Relaxed surfaces of Ti29S30 (Cm)

Miller indices refer to the conventional cell with roughly a = 8.5 Å, b = 3.2 Å, c = 62.5 Å, beta = 90.8°. A slab's termination, or an adsorbate's site, needn't be the most stable one. Unless it was free, the lattice is the bulk crystal's, which may come from another functional.

A (31-1) slab (150 S and 145 Ti atoms), relaxed in PBEsol with the first 113 atoms held:
295
Lattice="6.4256 0 0 3.5245 62.4717 0 0 0 25.3" pbc="T T F"
Ti 5.435 20.539 10.709
S 7.771 30.683 10.674
Ti 8.387 56.224 10.733
Ti 3.116 7.943 10.825
S 5.452 18.093 10.79
S 8.405 53.776 10.815
S 3.15 5.505 10.925
S 6.087 41.185 10.931
Ti 6.07 43.631 10.85
S 3.162 1.789 11.032
S 3.768 28.594 11.048
Ti 3.751 31.04 10.966
Ti 1.432 18.45 11.082
Ti 4.386 54.133 11.107
Ti 5.549 5.851 11.21
S 1.449 16.003 11.163
Ti 8.493 41.541 11.223
S 4.403 51.686 11.188
S 5.608 3.506 11.335
Ti 6.174 28.951 11.34
S 8.51 39.095 11.305
S 6.192 26.504 11.421
S 9.103 62.162 11.398
S 3.872 13.914 11.536
Ti 3.855 16.36 11.455
Ti 6.809 52.043 11.481
Ti 1.542 3.643 11.58
Ti 4.491 39.452 11.596
S 6.827 49.597 11.562
Ti 1.587 0.13 11.72
Ti 2.172 26.861 11.713
S 4.508 37.006 11.678
Ti 6.278 14.27 11.828
S 2.189 24.415 11.794
S 5.126 60.1 11.8
S 6.296 11.824 11.91
S 2.824 47.507 11.935
Ti 9.233 49.954 11.854
Ti 6.914 37.362 11.97
Ti 4.595 24.772 12.086
S 6.931 34.916 12.051
Ti 7.54 60.463 12.1
Ti 2.276 12.18 12.201
S 4.612 22.325 12.167
Ti 5.23 47.864 12.227
S 7.56 58.01 12.185
S 2.296 9.735 12.285
Ti 2.912 35.273 12.343
S 5.247 45.417 12.308
S 2.929 32.826 12.424
S 7.036 20.236 12.54
Ti 7.019 22.682 12.459
Ti 3.543 58.367 12.479
Ti 4.7 10.09 12.576
Ti 7.654 45.774 12.6
S 3.562 55.919 12.563
S 4.724 7.645 12.664
Ti 5.335 33.183 12.716
S 7.671 43.328 12.681
Ti 3.016 20.593 12.832
S 5.352 30.737 12.798
Ti 0.698 7.997 12.949
S 3.033 18.146 12.913
S 5.986 53.83 12.938
Ti 5.969 56.277 12.856
S 0.732 5.558 13.048
Ti 3.651 43.685 12.973
Ti 7.758 31.094 13.09
S 3.668 41.238 13.054
S 0.743 1.842 13.155
Ti 5.439 18.503 13.205
S 7.775 28.647 13.171
Ti 8.393 54.187 13.23
Ti 3.131 5.905 13.333
S 5.456 16.057 13.286
Ti 6.074 41.595 13.346
S 8.41 51.74 13.312
S 6.092 39.149 13.428
S 3.189 3.559 13.459
S 3.773 26.558 13.544
Ti 3.756 29.004 13.463
S 6.684 62.216 13.522
Ti 1.437 16.414 13.578
Ti 4.391 52.097 13.604
Ti 5.549 3.696 13.704
S 1.454 13.967 13.659
Ti 8.498 39.505 13.72
S 4.408 49.65 13.685
Ti 5.594 0.184 13.843
Ti 6.179 26.915 13.836
S 8.515 37.059 13.801
S 6.196 24.468 13.917
S 9.134 60.153 13.923
S 3.878 11.878 14.033
Ti 3.86 14.324 13.951
Ti 6.814 50.007 13.977
Ti 4.496 37.416 14.093
S 6.831 47.561 14.058
Ti 2.177 24.825 14.209
S 4.513 34.97 14.174
Ti 5.121 60.517 14.223
Ti 6.283 12.234 14.324
S 2.194 22.379 14.29
S 5.141 58.063 14.308
S 6.303 9.788 14.409
S 2.829 45.471 14.431
Ti 2.812 47.917 14.35
S 6.936 32.88 14.548
Ti 6.919 35.326 14.466
Ti 4.6 22.736 14.582
Ti 7.55 58.421 14.603
S 4.617 20.289 14.663
S 7.569 55.973 14.686
S 2.866 36.771 7.353
S 6.971 24.183 7.472
S 3.402 59.914 7.467
S 4.652 11.589 7.589
S 7.611 47.283 7.615
Ti 2.526 39.05 7.745
S 5.324 34.77 7.752
Ti 9.553 62.224 7.827
S 3.006 22.179 7.87
Ti 6.638 26.465 7.859
Ti 5.222 37.141 7.904
S 5.919 57.865 7.888
S 0.689 9.582 7.989
Ti 4.316 13.872 7.977
Ti 2.902 24.551 8.02
S 3.64 45.29 8.009
Ti 7.273 49.564 7.997
S 4.846 1.735 8.144
Ti 7.008 11.954 8.138
S 7.764 32.728 8.123
Ti 5.758 60.236 8.067
Ti 7.656 35.126 8.227
Ti 3.542 47.66 8.159
S 5.446 20.139 8.253
Ti 5.338 22.535 8.347
S 8.384 55.827 8.275
S 3.14 7.54 8.367
S 6.084 43.244 8.388
Ti 8.25 58.222 8.372
Ti 3.022 9.94 8.465
S 3.778 30.65 8.502
Ti 5.979 45.637 8.485
S 1.459 18.06 8.619
Ti 3.691 33.038 8.594
S 4.408 53.746 8.643
Ti 1.373 20.448 8.715
S 8.504 41.204 8.696
Ti 4.311 56.133 8.741
S 5.596 5.45 8.762
Ti 5.488 7.839 8.828
S 6.194 28.62 8.814
Ti 8.432 43.585 8.848
S 3.874 16.029 8.929
S 1.683 3.505 9.009
Ti 6.12 31.01 8.955
S 6.827 51.716 8.955
Ti 3.801 18.419 9.074
S 4.506 39.084 9.133
Ti 6.749 54.105 9.1
Ti 1.514 5.811 9.183
Ti 4.447 41.499 9.175
S 5.037 62.229 9.191
S 2.19 26.493 9.251
Ti 2.139 28.907 9.286
S 6.296 13.901 9.365
Ti 6.245 16.317 9.402
S 2.823 49.591 9.394
Ti 9.199 52.002 9.426
Ti 6.926 39.356 9.504
Ti 3.95 0.065 9.613
Ti 3.979 3.476 9.555
Ti 4.61 26.769 9.619
S 6.898 36.949 9.58
Ti 2.29 14.177 9.735
S 4.58 24.36 9.697
S 7.482 60.064 9.69
S 2.261 11.766 9.813
Ti 2.899 37.293 9.827
S 5.215 47.455 9.839
Ti 5.245 49.864 9.76
Ti 7.006 24.704 9.944
S 2.897 34.838 9.947
Ti 3.499 60.397 9.947
Ti 4.687 12.109 10.06
S 7.004 22.248 10.066
Ti 7.642 47.803 10.085
S 3.507 57.942 10.08
S 4.69 9.648 10.18
Ti 5.317 35.223 10.194
S 7.634 45.351 10.212
Ti 2.999 22.633 10.311
S 5.324 32.773 10.328
Ti 5.933 58.323 10.331
Ti 0.683 10.039 10.43
S 3.008 20.182 10.446
Ti 3.636 45.724 10.455
S 5.954 55.869 10.469
S 0.7 7.588 10.565
Ti 7.748 33.129 10.569
S 3.648 43.26 10.577
S 2.335 7.704 14.748
Ti 2.295 10.156 14.746
S 5.254 43.385 14.756
Ti 5.238 45.843 14.765
S 2.935 30.796 14.87
Ti 2.914 33.262 14.897
S 7.043 18.207 14.984
Ti 7.02 20.673 15.014
S 3.571 53.887 15.01
Ti 3.551 56.351 15.039
S 4.786 5.576 15.147
Ti 4.731 8.063 15.135
S 7.69 41.301 15.131
Ti 7.658 43.758 15.148
S 5.371 28.709 15.248
Ti 5.343 31.16 15.258
S 4.762 1.92 15.416
S 3.055 16.122 15.362
Ti 3.024 18.572 15.373
S 6.007 51.801 15.389
Ti 5.978 54.249 15.399
S 0.827 3.618 15.53
Ti 0.763 5.991 15.49
Ti 3.674 41.67 15.478
Ti 7.78 29.082 15.595
S 3.66 39.191 15.565
Ti 5.462 16.495 15.709
S 7.767 26.601 15.68
Ti 8.416 52.173 15.735
S 4.265 62.254 15.676
Ti 3.179 3.758 15.812
S 5.453 14.015 15.79
S 8.401 49.692 15.819
Ti 6.111 39.576 15.875
Ti 3.791 26.984 15.991
S 6.026 37.083 15.973
S 6.633 60.161 16.046
Ti 3.244 0.244 16.115
Ti 1.475 14.403 16.106
S 3.707 24.493 16.089
Ti 4.426 50.077 16.133
S 1.4 11.923 16.213
Ti 8.44 37.545 16.169
S 4.332 47.592 16.245
Ti 6.121 24.956 16.285
Ti 9.047 60.65 16.312
Ti 3.815 12.373 16.401
Ti 6.755 48.049 16.425
S 2.062 35.078 16.455
Ti 4.478 35.341 16.46
S 6.169 22.489 16.571
Ti 2.159 22.752 16.576
S 9.129 58.169 16.593
Ti 5.142 58.411 16.595
S 3.908 9.911 16.702
Ti 6.32 10.161 16.693
S 6.818 45.579 16.73
Ti 2.805 45.83 16.725
Ti 6.928 33.268 16.829
Ti 4.609 20.679 16.944
S 4.516 32.954 16.851
Ti 2.339 8.123 17.021
S 2.198 20.366 16.966
Ti 5.232 43.782 17.034
S 5.153 56.032 16.996
Ti 7.565 56.356 16.97
S 6.368 7.781 17.074
Ti 2.909 31.185 17.145
S 2.815 43.417 17.078
S 6.919 30.839 17.2
S 4.601 18.252 17.314
Ti 7.016 18.598 17.26
S 7.555 53.928 17.343
Ti 3.546 54.267 17.287
S 2.475 5.712 17.409
S 5.299 41.435 17.378
Ti 7.644 41.615 17.41
Ti 4.913 5.935 17.459
S 2.979 28.841 17.494
Ti 5.326 29.029 17.525
S 2.521 2.152 17.623
S 7.087 16.256 17.609
Ti 3.009 16.443 17.64
S 3.614 51.927 17.636
S 7.749 39.268 17.695
Ti 5.961 52.119 17.668
Ti 1.01 3.896 17.771
S 5.431 26.68 17.811
S 3.119 14.098 17.925
S 8.201 62.098 17.854
S 6.069 49.772 17.952
S 5.65 4.516 19.068

A (11-6) slab (120 S and 116 Ti atoms), relaxed in PBEsol with the first 152 atoms held:
236
Lattice="4.5352 0 0 1.5338 64.9378 0 0 0 30.8503" pbc="T T F"
S 3.233 13.693 11.622
Ti 0.86 22.798 11.671
S 4.083 39.884 11.654
Ti 1.72 48.989 11.707
S 0.935 15.944 11.864
Ti 3.104 25.049 11.915
S 1.792 42.135 11.898
Ti 3.964 51.241 11.951
S 3.176 18.195 12.107
S 4.036 44.387 12.142
S 3.302 5.611 12.162
Ti 0.814 27.3 12.159
Ti 1.673 53.492 12.195
S 1.02 7.872 12.407
S 0.884 20.446 12.351
Ti 3.058 29.552 12.404
S 1.744 46.638 12.386
Ti 3.917 55.744 12.439
S 3.129 22.698 12.595
Ti 0.767 31.803 12.648
S 3.988 48.889 12.63
Ti 1.626 57.995 12.683
S 0.838 24.949 12.839
Ti 3.011 34.054 12.892
S 1.697 51.141 12.874
Ti 3.87 60.247 12.927
Ti 4.402 9.993 13.138
S 3.082 27.2 13.083
Ti 5.255 36.306 13.136
S 3.941 53.392 13.119
Ti 1.579 62.498 13.171
S 0.791 29.452 13.327
Ti 2.118 12.359 13.352
Ti 2.964 38.557 13.38
S 1.65 55.644 13.363
Ti 3.821 64.751 13.414
Ti 4.348 14.612 13.59
S 3.035 31.703 13.572
Ti 5.208 40.808 13.624
S 3.894 57.895 13.607
Ti 4.527 2.064 13.657
Ti 2.057 16.867 13.834
S 5.279 33.954 13.816
Ti 2.229 4.321 13.896
Ti 2.916 43.06 13.868
S 1.603 60.146 13.851
S 2.201 10.11 14.026
Ti 4.466 6.619 14.124
Ti 4.3 19.119 14.077
S 2.988 36.206 14.06
Ti 5.16 45.311 14.112
S 3.846 62.398 14.095
S 4.396 12.27 14.277
Ti 2.009 21.371 14.321
S 5.232 38.457 14.304
S 1.553 64.649 14.338
Ti 2.869 47.562 14.357
S 2.091 14.517 14.516
S 2.941 40.708 14.548
S 2.257 1.963 14.579
Ti 4.253 23.622 14.565
Ti 5.113 49.814 14.601
S 4.487 4.214 14.818
S 4.328 16.769 14.758
Ti 1.962 25.874 14.809
S 5.185 42.96 14.792
Ti 2.822 52.065 14.845
S 2.034 19.02 15.001
S 2.894 45.211 15.036
S 2.159 6.436 15.056
Ti 4.207 28.125 15.053
Ti 5.066 54.317 15.089
S 4.278 21.271 15.245
S 4.413 8.697 15.301
Ti 1.916 30.376 15.298
S 5.138 47.463 15.28
Ti 2.775 56.568 15.333
S 1.986 23.522 15.489
Ti 4.16 32.628 15.542
S 2.846 49.714 15.524
Ti 5.019 58.82 15.577
S 4.231 25.774 15.733
Ti 1.869 34.879 15.786
S 5.09 51.965 15.768
Ti 2.728 61.072 15.821
Ti 3.26 10.817 16.032
S 1.94 28.025 15.977
Ti 4.113 37.13 16.03
S 2.799 54.217 16.013
Ti 4.972 63.323 16.065
Ti 0.976 13.184 16.246
S 4.184 30.276 16.221
Ti 1.145 0.638 16.308
Ti 1.822 39.382 16.274
S 5.043 56.468 16.257
Ti 3.206 15.437 16.484
S 1.893 32.528 16.466
Ti 4.066 41.633 16.518
S 2.752 58.72 16.501
Ti 3.385 2.889 16.551
Ti 0.915 17.692 16.728
S 4.137 34.779 16.71
S 4.996 60.971 16.745
Ti 1.087 5.146 16.79
Ti 1.774 43.884 16.762
S 1.059 10.934 16.92
Ti 3.324 7.444 17.018
Ti 3.157 19.944 16.971
S 1.846 37.03 16.954
Ti 4.018 46.136 17.006
S 2.704 63.223 16.989
S 3.413 0.536 17.232
S 3.254 13.095 17.171
Ti 0.867 22.195 17.215
S 4.09 39.282 17.198
Ti 1.727 48.387 17.251
S 0.948 15.342 17.41
S 1.799 41.533 17.442
S 1.115 2.788 17.473
Ti 3.111 24.447 17.459
Ti 3.971 50.639 17.495
S 3.345 5.038 17.712
S 3.186 17.593 17.652
Ti 0.82 26.698 17.703
S 4.043 43.784 17.686
Ti 1.68 52.89 17.739
S 0.892 19.844 17.895
Ti 3.064 28.95 17.947
S 1.751 46.036 17.93
S 1.017 7.261 17.95
Ti 3.924 55.141 17.983
S 3.135 22.096 18.139
S 3.271 9.521 18.195
Ti 0.774 31.201 18.192
S 3.995 48.287 18.174
Ti 1.633 57.393 18.227
S 0.844 24.347 18.383
Ti 3.018 33.452 18.436
S 1.704 50.539 18.418
Ti 3.877 59.644 18.471
S 3.089 26.598 18.627
Ti 5.262 35.704 18.68
S 3.948 52.79 18.662
Ti 1.586 61.896 18.715
S 0.798 28.85 18.871
Ti 2.971 37.955 18.924
S 1.657 55.042 18.907
Ti 3.829 64.148 18.959
S 3.042 31.101 19.115
Ti 4.539 1.462 19.202
Ti 5.215 40.206 19.168
S 3.901 57.293 19.151
S 3.977 8.553 6.591
Ti 1.677 8.516 7.515
Ti 4.216 10.563 7.782
Ti 2.017 12.966 7.921
Ti 4.322 15.212 8.129
Ti 2.035 17.463 8.36
S 1.969 10.6 8.539
Ti 4.293 19.714 8.608
S 4.307 12.865 8.696
Ti 2.006 21.97 8.859
S 2.053 15.125 8.962
Ti 4.25 24.218 9.107
S 1.273 6.989 9.186
S 4.306 17.375 9.195
S 2.026 19.625 9.432
Ti 1.959 26.466 9.353
Ti 4.203 28.718 9.598
S 4.275 21.876 9.685
Ti 1.912 30.969 9.842
S 1.982 24.127 9.936
Ti 4.156 33.221 10.086
S 4.227 26.377 10.181
Ti 1.034 9.176 10.29
Ti 1.865 35.471 10.33
S 1.935 28.628 10.424
Ti 3.224 11.521 10.461
Ti 4.108 37.726 10.576
Ti 0.949 13.784 10.681
S 4.18 30.879 10.668
Ti 1.816 39.976 10.822
Ti 3.198 16.042 10.926
S 1.888 33.13 10.913
S 3.323 9.24 11.103
Ti 4.06 42.224 11.069
Ti 0.906 18.296 11.164
S 4.132 35.383 11.156
Ti 1.046 6.016 11.289
Ti 1.769 44.478 11.314
S 0.977 11.453 11.41
Ti 3.151 20.547 11.41
S 1.841 37.633 11.401
Ti 4.011 46.732 11.561
Ti 2.256 3.696 19.439
S 5.285 33.349 19.388
Ti 2.922 42.458 19.409
S 1.61 59.544 19.391
S 2.994 35.601 19.63
S 3.854 61.795 19.634
Ti 4.484 5.978 19.689
Ti 5.165 44.71 19.652
Ti 2.273 8.16 19.791
S 5.238 37.852 19.874
Ti 2.874 46.961 19.896
S 1.564 64.045 19.879
S 2.275 1.352 20.123
S 2.946 40.104 20.117
Ti 5.118 49.212 20.14
S 4.524 3.598 20.362
S 5.189 42.356 20.36
Ti 2.827 51.464 20.384
S 2.231 5.83 20.585
S 2.897 44.607 20.603
Ti 5.071 53.715 20.628
S 5.141 46.858 20.847
S 4.422 8.128 20.881
Ti 2.781 55.965 20.872
S 2.85 49.11 21.091
Ti 5.026 58.216 21.115
S 5.094 51.361 21.335
Ti 2.737 60.465 21.357
S 2.803 53.611 21.58
Ti 4.984 62.712 21.6
Ti 1.165 0.021 21.846
S 5.048 55.862 21.823
Ti 3.426 2.259 22.083
S 2.758 58.112 22.066
Ti 1.15 4.537 22.348
S 5.004 60.361 22.309
Ti 3.432 6.648 22.509
S 2.716 62.608 22.552
S 4.966 64.851 22.799
S 1.154 2.163 23.046
S 3.414 4.384 23.267
S 1.163 6.727 23.424

A (31-1) slab (150 S and 145 Ti atoms), relaxed in PBEsol with the first 111 atoms held:
295
Lattice="6.4256 0 0 3.5245 62.4717 0 0 0 25.235" pbc="T T F"
Ti 6.278 14.27 10.627
S 6.296 11.824 10.709
S 2.824 47.507 10.734
Ti 9.233 49.954 10.653
S 6.931 34.916 10.85
Ti 6.914 37.362 10.769
Ti 4.595 24.772 10.885
Ti 7.54 60.463 10.899
Ti 2.276 12.18 11
S 4.612 22.325 10.966
Ti 5.23 47.864 11.026
S 7.56 58.01 10.984
S 2.296 9.735 11.084
Ti 2.912 35.273 11.142
S 5.247 45.417 11.107
S 2.929 32.826 11.223
S 7.036 20.236 11.339
Ti 7.019 22.682 11.258
Ti 3.543 58.367 11.278
Ti 4.7 10.09 11.374
Ti 7.654 45.774 11.399
S 3.562 55.919 11.362
S 4.724 7.645 11.463
Ti 5.335 33.183 11.515
S 7.671 43.328 11.48
Ti 3.016 20.593 11.631
S 5.352 30.737 11.596
Ti 0.698 7.997 11.748
S 3.033 18.146 11.712
S 5.986 53.83 11.737
Ti 5.969 56.277 11.655
S 0.732 5.558 11.847
Ti 3.651 43.685 11.772
Ti 7.758 31.094 11.889
S 3.668 41.238 11.853
S 0.743 1.842 11.954
Ti 5.439 18.503 12.004
S 7.775 28.647 11.97
Ti 8.393 54.187 12.029
Ti 3.131 5.905 12.132
S 5.456 16.057 12.085
Ti 6.074 41.595 12.145
S 8.41 51.74 12.111
S 6.092 39.149 12.227
S 3.189 3.559 12.258
S 3.773 26.558 12.343
Ti 3.756 29.004 12.262
S 6.684 62.216 12.32
Ti 1.437 16.414 12.377
Ti 4.391 52.097 12.403
Ti 5.549 3.696 12.503
S 1.454 13.967 12.458
Ti 8.498 39.505 12.519
S 4.408 49.65 12.484
Ti 5.594 0.184 12.642
Ti 6.179 26.915 12.635
S 8.515 37.059 12.6
Ti 3.86 14.324 12.75
S 6.196 24.468 12.716
S 9.134 60.153 12.722
S 3.878 11.878 12.832
Ti 6.814 50.007 12.776
Ti 4.496 37.416 12.892
S 6.831 47.561 12.857
Ti 2.177 24.825 13.008
S 4.513 34.97 12.973
Ti 5.121 60.517 13.022
Ti 6.283 12.234 13.123
S 2.194 22.379 13.089
Ti 2.812 47.917 13.149
S 5.141 58.063 13.107
S 6.303 9.788 13.208
S 2.829 45.471 13.23
S 6.936 32.88 13.346
Ti 6.919 35.326 13.265
Ti 4.6 22.736 13.381
Ti 7.55 58.421 13.402
Ti 2.282 10.144 13.498
S 4.617 20.289 13.462
Ti 5.235 45.828 13.522
S 7.569 55.973 13.485
S 2.305 7.698 13.586
Ti 2.917 33.237 13.639
S 5.252 43.381 13.603
S 2.934 30.79 13.72
S 7.04 18.2 13.835
Ti 7.023 20.646 13.754
Ti 3.55 56.331 13.778
Ti 4.705 8.05 13.871
Ti 7.658 43.738 13.895
S 3.568 53.883 13.86
S 4.739 5.612 13.971
Ti 5.34 31.147 14.012
S 7.675 41.292 13.977
S 4.75 1.896 14.078
Ti 3.021 18.557 14.127
S 5.357 28.701 14.093
S 3.038 16.111 14.208
S 5.992 51.793 14.234
Ti 5.974 54.24 14.152
Ti 0.712 5.958 14.255
S 3.673 39.202 14.35
Ti 3.656 41.649 14.269
S 0.771 3.613 14.381
Ti 7.763 29.058 14.385
S 4.266 62.269 14.444
Ti 5.444 16.467 14.5
S 7.78 26.611 14.466
Ti 8.398 52.151 14.526
S 5.461 14.021 14.582
S 8.415 49.704 14.607
S 4.633 1.629 6.997
S 3.599 30.552 7.27
S 1.39 17.915 7.39
S 4.338 53.608 7.414
S 5.491 5.345 7.511
S 8.452 41.008 7.533
S 6.185 28.424 7.684
S 1.648 3.484 7.787
S 3.851 15.911 7.789
Ti 7.481 20.196 7.778
S 6.803 51.597 7.814
Ti 4.006 55.893 7.809
Ti 5.194 7.619 7.869
Ti 3.747 18.283 7.938
Ti 5.858 30.732 7.91
S 4.487 39.005 7.932
Ti 8.118 43.29 7.918
Ti 1.435 5.762 8.027
S 2.189 26.465 8.044
Ti 6.697 53.968 7.968
S 5.005 62.064 8.046
Ti 2.101 28.879 8.133
Ti 4.384 41.377 8.08
S 6.292 13.871 8.172
S 2.819 49.556 8.197
Ti 3.94 3.349 8.338
Ti 6.182 16.267 8.265
S 6.929 36.964 8.312
Ti 9.136 51.952 8.29
S 4.618 24.379 8.428
Ti 6.82 39.36 8.407
S 7.548 60.116 8.432
Ti 3.773 0.086 8.482
S 2.307 11.791 8.535
Ti 4.526 26.764 8.533
Ti 2.22 14.179 8.632
S 5.257 47.475 8.563
S 7.035 22.352 8.729
S 2.945 34.887 8.676
Ti 5.172 49.863 8.658
S 3.541 58.057 8.734
Ti 2.855 37.274 8.774
S 4.723 9.76 8.856
Ti 6.963 24.74 8.875
S 7.673 45.445 8.873
Ti 3.492 60.463 8.896
Ti 4.646 12.153 8.993
S 5.407 32.854 9.037
Ti 7.599 47.835 9.017
Ti 5.286 35.248 9.129
S 3.033 20.225 9.169
Ti 2.978 22.638 9.21
S 5.985 55.924 9.188
Ti 5.909 58.345 9.229
S 0.727 7.654 9.306
Ti 0.67 10.056 9.315
S 3.669 43.318 9.311
Ti 3.619 45.732 9.345
Ti 5.453 20.499 9.538
S 7.741 30.721 9.477
Ti 7.757 33.148 9.462
S 5.424 18.091 9.615
S 8.376 53.776 9.639
Ti 8.405 56.184 9.559
S 3.124 5.488 9.726
Ti 3.147 7.905 9.65
Ti 3.751 31.015 9.715
Ti 6.089 43.594 9.679
S 6.06 41.184 9.757
S 3.106 1.78 9.913
Ti 1.425 18.435 9.862
S 3.728 28.578 9.879
Ti 4.378 54.12 9.885
Ti 5.566 5.839 9.986
S 1.422 15.979 9.984
Ti 8.486 41.528 10.003
S 4.375 51.664 10.009
S 5.605 3.458 10.103
Ti 6.15 28.951 10.114
S 8.484 39.072 10.126
Ti 3.843 16.365 10.23
S 9.03 62.227 10.207
Ti 1.562 3.644 10.313
S 6.169 26.499 10.253
Ti 6.797 52.049 10.255
S 3.852 13.914 10.365
Ti 4.481 39.457 10.373
S 6.805 49.597 10.391
Ti 1.517 0.118 10.475
Ti 2.164 26.856 10.494
S 4.489 37.005 10.507
S 2.174 24.4 10.61
S 5.101 60.101 10.628
Ti 3.152 3.752 14.634
S 6.105 37.12 14.698
Ti 6.083 39.576 14.682
Ti 3.2 0.219 14.827
S 3.781 24.531 14.79
Ti 3.752 26.997 14.813
S 6.716 60.211 14.801
S 1.464 11.942 14.9
Ti 1.439 14.406 14.93
S 4.415 47.621 14.929
S 2.101 35.026 15.049
Ti 4.393 50.086 14.957
Ti 8.502 37.497 15.069
S 6.216 22.443 15.166
Ti 6.187 24.898 15.181
S 9.161 58.113 15.187
Ti 9.137 60.561 15.181
S 3.908 9.856 15.28
Ti 3.869 12.305 15.289
S 6.851 45.535 15.307
Ti 6.822 47.985 15.317
S 4.525 32.919 15.428
Ti 4.513 35.392 15.434
Ti 2.199 22.814 15.513
Ti 5.14 58.486 15.536
Ti 6.312 10.235 15.628
S 2.186 20.334 15.599
S 5.137 56.012 15.625
S 6.331 7.759 15.711
S 2.821 43.428 15.737
Ti 2.834 45.908 15.654
Ti 6.955 33.302 15.791
Ti 4.635 20.718 15.91
S 6.878 30.831 15.905
Ti 7.582 56.398 15.936
Ti 2.341 8.133 16.029
S 4.552 18.227 16.006
S 7.504 53.906 16.032
S 2.358 5.641 16.112
Ti 2.895 31.239 16.094
Ti 5.27 43.814 16.051
Ti 6.965 18.69 16.203
S 5.184 41.331 16.162
Ti 3.491 54.359 16.224
Ti 7.601 41.79 16.345
Ti 4.754 6.097 16.357
S 2.883 28.796 16.359
Ti 5.281 29.145 16.392
S 7.014 16.225 16.489
Ti 3.003 16.488 16.494
S 3.542 51.899 16.513
Ti 5.958 52.164 16.521
S 2.294 1.994 16.585
Ti 0.861 3.909 16.597
S 7.668 39.322 16.634
Ti 3.655 39.574 16.638
Ti 0.851 0.125 16.722
Ti 7.771 26.989 16.747
S 8.305 62.313 16.695
S 5.353 26.718 16.763
S 3.045 14.104 16.882
Ti 5.453 14.418 16.862
S 5.996 49.778 16.911
Ti 8.406 50.093 16.888
S 3.694 37.191 17.016
Ti 6.091 37.537 16.984
S 7.767 24.569 17.119
Ti 3.756 24.925 17.065
S 4.246 60.198 17.138
Ti 6.653 60.653 17.068
S 5.451 11.996 17.232
Ti 1.438 12.339 17.175
Ti 4.388 48.01 17.205
Ti 2.184 35.346 17.342
S 8.399 47.666 17.259
S 5.182 4.083 17.411
S 3.826 22.579 17.413
Ti 6.173 22.763 17.442
S 6.173 35.144 17.374
S 6.775 58.282 17.447
S 1.509 9.997 17.525
Ti 9.113 58.384 17.471
Ti 3.854 10.201 17.555
Ti 4.484 33.504 17.641
S 4.458 45.668 17.554
Ti 6.805 45.859 17.584
S 6.273 20.413 17.73
S 2.187 32.963 17.682
S 3.98 7.866 17.824
S 9.231 56.065 17.766
S 6.912 43.511 17.873
